Relaxed crystal structures

Bi3In5Se12 (Ia-3d), relaxed in HSE06+D3:
{"group": "Ia-3d", "cell": {"a": 16.263}, "sites": [["Bi", "24c", 0.125, 0, 0.25], ["In", "16a", 0, 0, 0], ["In", "24d", 0.375, 0, 0.25], ["Se", "96h", 0.0232, 0.0651, 0.651]]}

In3Ga5O12 (Ia-3d), relaxed in HSE06+D3:
{"group": "Ia-3d", "cell": {"a": 12.019}, "sites": [["In", "24c", 0.125, 0, 0.25], ["Ga", "16a", 0, 0, 0], ["Ga", "24d", 0.375, 0, 0.25], ["O", "96h", 0.025, 0.0569, 0.6514]]}

La3In5O12 (Ia-3d), relaxed in HSE06+D3:
{"group": "Ia-3d", "cell": {"a": 13.236}, "sites": [["La", "24c", 0.125, 0, 0.25], ["In", "16a", 0, 0, 0], ["In", "24d", 0.375, 0, 0.25], ["O", "96h", 0.0244, 0.0593, 0.6503]]}

In3Al5O12 (Ia-3d), relaxed in HSE06+D3:
{"group": "Ia-3d", "cell": {"a": 11.733}, "sites": [["In", "24c", 0.125, 0, 0.25], ["Al", "16a", 0, 0, 0], ["Al", "24d", 0.375, 0, 0.25], ["O", "96h", 0.0287, 0.053, 0.6498]]}

Tm3Ga5O12 (Ia-3d), relaxed in HSE06+D3:
{"group": "Ia-3d", "cell": {"a": 12.089}, "sites": [["Tm", "24c", 0.125, 0, 0.25], ["Ga", "16a", 0, 0, 0], ["Ga", "24d", 0.375, 0, 0.25], ["O", "96h", 0.0267, 0.0575, 0.6505]]}

Yb3Ga5O12 (Ia-3d), relaxed in HSE06+D3:
{"group": "Ia-3d", "cell": {"a": 12.11}, "sites": [["Yb", "24c", 0.125, 0, 0.25], ["Ga", "16a", 0, 0, 0], ["Ga", "24d", 0.375, 0, 0.25], ["O", "96h", 0.027, 0.0572, 0.6503]]}

Yb3Al5O12 (Ia-3d), relaxed in HSE06+D3:
{"group": "Ia-3d", "cell": {"a": 11.824}, "sites": [["Yb", "24c", 0.125, 0, 0.25], ["Al", "16a", 0, 0, 0], ["Al", "24d", 0.375, 0, 0.25], ["O", "96h", 0.0301, 0.0525, 0.6492]]}

Dy3Al5O12 (Ia-3d), relaxed in HSE06+D3:
{"group": "Ia-3d", "cell": {"a": 11.898}, "sites": [["Dy", "24c", 0.125, 0, 0.25], ["Al", "16a", 0, 0, 0], ["Al", "24d", 0.375, 0, 0.25], ["O", "96h", 0.0308, 0.0514, 0.6488]]}

Ba12Ga3O5 (Ia-3d), relaxed in HSE06+D3:
{"group": "Ia-3d", "cell": {"a": 17.281}, "sites": [["Ba", "96h", 0.034, 0.0503, 0.6491], ["Ga", "24c", 0.125, 0, 0.25], ["O", "16a", 0, 0, 0], ["O", "24d", 0.375, 0, 0.25]]}

La3Al5O12 (Ia-3d), relaxed in HSE06+D3:
{"group": "Ia-3d", "cell": {"a": 12.282}, "sites": [["La", "24c", 0.125, 0, 0.25], ["Al", "16a", 0, 0, 0], ["Al", "24d", 0.375, 0, 0.25], ["O", "96h", 0.0343, 0.0456, 0.647]]}

Dy3In5O12 (Ia-3d), relaxed in HSE06+D3:
{"group": "Ia-3d", "cell": {"a": 12.869}, "sites": [["Dy", "24c", 0.125, 0, 0.25], ["In", "16a", 0, 0, 0], ["In", "24d", 0.375, 0, 0.25], ["O", "96h", 0.0212, 0.0649, 0.6523]]}

Dy3Al5O12 (Ia-3d), relaxed in HSEsol:
{"group": "Ia-3d", "cell": {"a": 11.91}, "sites": [["Dy", "24c", 0.125, 0, 0.25], ["Al", "16a", 0, 0, 0], ["Al", "24d", 0.375, 0, 0.25], ["O", "96h", 0.0305, 0.0513, 0.6489]]}
